Relaxed structures: MoSi2N4 on In2Se3-tet

In the stack, the two sheets are strained by up to about 3% to share a cell.

The stack (In8Mo7N28Se12Si14), relaxed in r2SCAN+rVV10:
69
Lattice="7.8604 0 0 -3.9302 6.8073 0 0 0 31.0669" pbc="T T F"
Se 0 0 6.947
Se 3.93 0 6.946
Se -1.965 3.404 6.946
Se 1.964 3.403 6.946
In 1.965 1.135 8.305
In 5.895 1.135 8.305
In -0.001 4.538 8.304
In 3.93 4.538 8.305
Se -0.002 2.269 10.009
Se 3.93 2.27 10.004
Se -1.964 5.673 10.008
Se 1.966 5.671 10.009
In -0.001 2.267 12.512
In 3.93 2.27 12.505
In -1.968 5.672 12.511
In 1.967 5.672 12.512
Se 3.932 0.004 13.796
Se 1.964 3.398 13.802
Se 5.89 3.403 13.803
Se -3.929 6.806 13.809
N 6.484 0.496 17.156
N 1.434 1.466 17.153
N 4.239 2.438 17.151
N -0.808 3.412 17.161
N 1.994 4.388 17.164
N -3.058 5.356 17.154
N -0.253 6.326 17.172
Si 4.801 0.818 17.625
Si -0.25 1.79 17.624
Si 2.556 2.764 17.621
Si 5.365 3.735 17.62
Si 0.311 4.708 17.632
Si 3.118 5.682 17.624
Si -1.936 6.652 17.626
N 4.801 0.82 19.362
N -0.251 1.79 19.361
N 2.555 2.763 19.359
N 5.362 3.735 19.359
N 0.31 4.707 19.367
N 3.118 5.683 19.362
N -1.939 6.653 19.363
Mo 0.309 0.17 20.588
Mo 3.117 1.143 20.587
Mo 5.924 2.115 20.587
Mo 0.872 3.087 20.588
Mo 3.678 4.06 20.586
Mo -1.375 5.032 20.588
Mo 1.433 6.005 20.588
N 4.801 0.819 21.812
N -0.252 1.791 21.812
N 2.556 2.764 21.812
N 5.362 3.736 21.812
N 0.31 4.708 21.813
N 3.117 5.681 21.812
N -1.936 6.653 21.813
Si 4.802 0.819 23.552
Si -0.251 1.791 23.552
Si 2.557 2.764 23.552
Si 5.364 3.736 23.552
Si 0.311 4.709 23.552
Si 3.118 5.681 23.552
Si -1.935 6.653 23.552
N 6.487 0.495 24.015
N 1.434 1.467 24.015
N 4.241 2.44 24.015
N -0.812 3.412 24.015
N 1.995 4.384 24.015
N -3.058 5.357 24.015
N -0.25 6.33 24.015
